Relaxed structures: P-3m1 La2O3(0001) on R-3m CsICl2(10-11)

8 cells of La2O3(0001) on 4 of CsICl2(10-11), with [1-540] along [2-31-1]; the film is strained by +5.0% and −0.6% in the plane and −2.8% along its normal. The learned potential PET-MAD placed the film on the substrate, for up to three pairs of terminations. DFT then relaxed up to 6 Å on each side of the interface, with the rest of the substrate held and the rest of the film rigid, and the same atoms of each slab alone.

The strained slab of P-3m1 La2O3(0001) alone (48 La and 72 O atoms), relaxed in r2SCAN+rVV10:
120
Lattice="-9.0157 5.1118 0 -3.7427 -10.2235 0 0 0 30.24" pbc="T T F"
O -11.703 -4.058 7.15
O -5.322 -1.499 7.117
O -6.602 -8.538 7.349
O -7.831 -4.691 7.276
O -1.434 -2.147 7.275
O -9.242 -0.861 7.309
O -4.025 -5.342 7.569
O -6.647 2.328 7.561
La -7.413 -2.355 7.819
La -6.206 -6.258 7.882
La -9.984 -5.516 7.871
La -3.583 -2.944 7.852
La -11.313 -1.843 7.859
La -1.042 0.208 7.85
La -4.948 0.693 7.872
La -8.826 1.403 7.879
O -3.284 -0.733 9.242
O -4.411 -7.841 9.276
O -9.661 -3.222 9.274
O -7.046 -0.171 9.251
O -8.171 -6.773 9.411
O -1.803 -4.24 9.408
O -5.756 -3.543 9.382
O -8.368 4.099 9.384
La -6.52 -8.318 10.784
La -3.963 -5.085 10.754
La -7.846 -4.513 10.773
La -11.73 -3.908 10.785
La -1.466 -1.97 10.775
La -5.353 -1.366 10.783
La -9.162 -0.672 10.781
La -6.606 2.579 10.758
O -4.921 0.995 11.33
O -6.066 -6.04 11.368
O -9.967 -5.421 11.432
O -3.587 -2.87 11.436
O -7.5 -2.228 11.443
O -11.306 -1.557 11.351
O -1.127 0.323 11.43
O -8.703 1.619 11.364
O -6.529 -8.32 13.187
O -3.998 -5.125 13.187
O -7.847 -4.487 13.187
O -11.696 -3.848 13.187
O -1.468 -1.931 13.187
O -5.316 -1.292 13.187
O -9.165 -0.653 13.187
O -6.635 2.542 13.187
La -6.125 -6.037 13.808
La -9.974 -5.398 13.808
La -3.595 -2.842 13.808
La -7.443 -2.204 13.808
La -11.292 -1.565 13.808
La -1.064 0.352 13.808
La -4.913 0.991 13.808
La -8.762 1.63 13.808
O -4.403 -7.485 15.252
O -8.252 -6.846 15.252
O -1.873 -4.29 15.252
O -5.722 -3.651 15.252
O -9.57 -3.012 15.252
O -3.191 -0.457 15.252
O -7.04 0.182 15.252
O -8.358 4.016 15.252
La -6.524 -8.282 16.697
La -3.993 -5.087 16.697
La -7.842 -4.448 16.697
La -11.691 -3.809 16.697
La -1.463 -1.893 16.697
La -5.312 -1.254 16.697
La -9.16 -0.615 16.697
La -6.63 2.58 16.697
O -6.123 -6.002 17.32
O -9.971 -5.363 17.32
O -3.592 -2.807 17.32
O -7.441 -2.168 17.32
O -11.29 -1.529 17.32
O -1.062 0.388 17.32
O -4.91 1.027 17.32
O -8.759 1.666 17.32
O -6.524 -8.273 19.081
O -3.994 -5.078 19.081
O -7.842 -4.439 19.081
O -11.691 -3.8 19.081
O -1.463 -1.883 19.081
O -5.312 -1.244 19.081
O -9.161 -0.605 19.081
O -6.63 2.59 19.081
La -6.122 -5.978 19.722
La -9.971 -5.339 19.722
La -3.592 -2.783 19.722
La -7.44 -2.144 19.722
La -11.289 -1.505 19.722
La -1.061 0.412 19.722
La -4.91 1.051 19.722
La -8.759 1.69 19.722
O -4.399 -7.431 21.155
O -8.248 -6.792 21.155
O -1.869 -4.236 21.155
O -5.717 -3.597 21.155
O -9.566 -2.958 21.155
O -3.187 -0.402 21.155
O -7.036 0.237 21.155
O -8.354 4.071 21.155
La -6.515 -8.023 22.674
La -3.984 -4.828 22.674
La -7.833 -4.189 22.674
La -11.682 -3.55 22.674
La -1.454 -1.633 22.674
La -5.302 -0.994 22.674
La -9.151 -0.355 22.674
La -6.621 2.84 22.674
O -4.795 -9.616 23.239
O -6.113 -5.782 23.239
O -9.962 -5.144 23.239
O -3.583 -2.588 23.239
O -7.431 -1.949 23.239
O -11.28 -1.31 23.239
O -4.901 1.246 23.239
O -8.75 1.885 23.239

The interface (32 Cl, 16 Cs, 16 I, 48 La and 72 O atoms), relaxed in r2SCAN+rVV10:
184
Lattice="-9.0157 5.1118 0 -3.7427 -10.2235 0 0 0 51.84" pbc="T T F"
Cl -7.425 -2.404 6.81
Cl -5.554 2.708 6.81
I -9.629 -3.334 7.505
I -7.758 1.777 7.505
Cl -11.883 -4.351 8.444
Cl -10.012 0.76 8.444
Cs -3.355 -6.366 9.927
Cs -1.484 -1.254 9.927
Cs -9.161 -6.249 9.975
Cs -7.289 -1.137 9.975
Cl -6.341 -8.268 11.074
Cl -4.47 -3.156 11.074
Cl -9.804 -3.046 11.479
Cl -7.932 2.066 11.479
I -6.324 -4.461 12.28
I -4.453 0.651 12.28
I -11.74 -4.385 12.464
I -9.868 0.727 12.464
Cl -8.208 -5.736 13.456
Cl -2.764 -5.736 13.456
Cl -6.337 -0.624 13.456
Cl -0.893 -0.624 13.456
Cs -5.444 -7.608 14.897
Cs -9.016 -2.496 14.897
Cs -3.572 -2.496 14.897
Cs -7.144 2.615 14.897
Cl -11.695 -4.369 16.338
Cl -6.251 -4.369 16.338
Cl -9.824 0.743 16.338
Cl -4.38 0.743 16.338
I -8.165 -5.706 17.368
I -2.722 -5.706 17.368
I -6.294 -0.594 17.368
I -0.85 -0.594 17.368
Cl -4.636 -7.043 18.397
Cl -8.208 -1.932 18.397
Cl -2.764 -1.932 18.397
Cl -6.337 3.18 18.397
Cs -10.887 -3.804 19.839
Cs -5.444 -3.804 19.839
Cs -9.016 1.308 19.839
Cs -3.572 1.308 19.839
Cl -8.123 -5.676 21.28
Cl -2.679 -5.676 21.28
Cl -6.251 -0.564 21.28
Cl -0.808 -0.565 21.28
I -2.722 -1.889 22.283
I -4.507 -7.103 22.358
I -8.151 -1.849 22.41
I -6.335 3.285 22.393
Cl -4.655 -3.268 23.22
Cl -6.388 -8.491 23.439
Cl -10.046 -3.174 23.498
Cl -8.272 2.075 23.489
Cs -7.11 -5.297 24.422
Cs -1.92 -4.946 24.721
Cs -5.863 0.407 25.308
Cs -3.926 -9.625 25.754
Cl -5.304 -2.771 26.559
I -7.84 -2.58 26.648
I -9.698 -6.266 26.909
Cl -10.391 -2.355 27.101
Cl -5.656 -6.514 27.21
Cl -8.864 1.225 27.272
O -3.85 -8.555 28.71
O -2.618 -1.124 28.767
O -6.44 -0.398 28.775
La -3.604 -6.227 29.503
La -7.281 -5.379 29.518
La -11.062 -4.532 29.617
La -1.114 -2.642 29.632
La -4.776 -1.882 29.575
La -8.553 -1.186 29.607
La -2.231 1.102 29.575
La -6.297 1.736 29.567
O -7.87 -7.617 29.7
O -8.806 -3.646 29.714
O -5.213 -4.354 29.828
O -10.613 0.088 29.834
O -7.987 3.407 29.853
O -5.404 -6.996 30.876
O -11.162 -2.516 30.953
O -4.461 0.092 31.033
O -8.076 0.768 30.986
O -6.818 -2.276 31.109
O -3.038 -2.909 31.156
O -0.82 -0.019 31.172
O -9.46 -5.85 31.313
La -7.785 -7.348 32.466
La -5.147 -4.075 32.456
La -9.087 -3.596 32.458
La -10.388 0.319 32.49
La -7.822 3.533 32.496
La -3.95 -8.067 32.561
La -2.71 -0.965 32.572
La -6.527 -0.38 32.562
O -7.252 -5.054 33.019
O -3.492 -5.663 33.083
O -8.774 -1.274 33.132
O -6.117 1.965 33.127
O -9.919 2.553 33.131
O -11.199 -4.463 33.21
O -2.385 1.346 33.23
O -4.819 -1.912 33.28
O -3.905 -7.988 34.959
O -7.754 -7.349 34.959
O -5.223 -4.154 34.959
O -9.072 -3.515 34.959
O -2.693 -0.959 34.959
O -6.542 -0.32 34.959
O -10.39 0.319 34.959
O -7.86 3.514 34.959
La -6.032 -8.899 35.58
La -3.502 -5.705 35.58
La -7.35 -5.066 35.58
La -11.199 -4.427 35.58
La -0.971 -2.51 35.58
La -4.82 -1.871 35.58
La -8.668 -1.232 35.58
La -6.138 1.963 35.58
O -5.628 -6.513 37.024
O -9.477 -5.875 37.024
O -3.098 -3.319 37.024
O -6.947 -2.68 37.024
O -10.795 -2.041 37.024
O -0.567 -0.124 37.024
O -4.416 0.515 37.024
O -8.265 1.154 37.024
La -3.9 -7.949 38.469
La -7.749 -7.311 38.469
La -5.218 -4.116 38.469
La -9.067 -3.477 38.469
La -2.688 -0.921 38.469
La -6.537 -0.282 38.469
La -10.385 0.357 38.469
La -7.855 3.552 38.469
O -6.029 -8.864 39.093
O -3.499 -5.669 39.093
O -7.348 -5.03 39.093
O -11.196 -4.391 39.093
O -0.968 -2.474 39.093
O -4.817 -1.835 39.093
O -8.666 -1.196 39.093
O -6.136 1.998 39.093
O -3.9 -7.94 40.853
O -7.749 -7.301 40.853
O -5.219 -4.106 40.853
O -9.067 -3.467 40.853
O -2.688 -0.911 40.853
O -6.537 -0.272 40.853
O -10.386 0.367 40.853
O -7.855 3.561 40.853
La -6.029 -8.84 41.494
La -3.498 -5.645 41.494
La -7.347 -5.006 41.494
La -11.196 -4.367 41.494
La -0.968 -2.45 41.494
La -4.817 -1.811 41.494
La -8.665 -1.172 41.494
La -6.135 2.023 41.494
O -5.624 -6.459 42.927
O -9.473 -5.82 42.927
O -3.094 -3.264 42.927
O -6.942 -2.625 42.927
O -10.791 -1.986 42.927
O -0.563 -0.069 42.927
O -4.412 0.57 42.927
O -8.261 1.209 42.927
La -3.891 -7.69 44.446
La -7.74 -7.051 44.446
La -5.209 -3.856 44.446
La -9.058 -3.217 44.446
La -2.679 -0.662 44.446
La -6.527 -0.023 44.446
La -10.376 0.616 44.446
La -7.846 3.811 44.446
O -6.02 -8.645 45.011
O -3.49 -5.45 45.011
O -7.338 -4.811 45.011
O -11.187 -4.172 45.011
O -0.959 -2.255 45.011
O -4.808 -1.616 45.011
O -8.656 -0.977 45.011
O -6.126 2.218 45.011
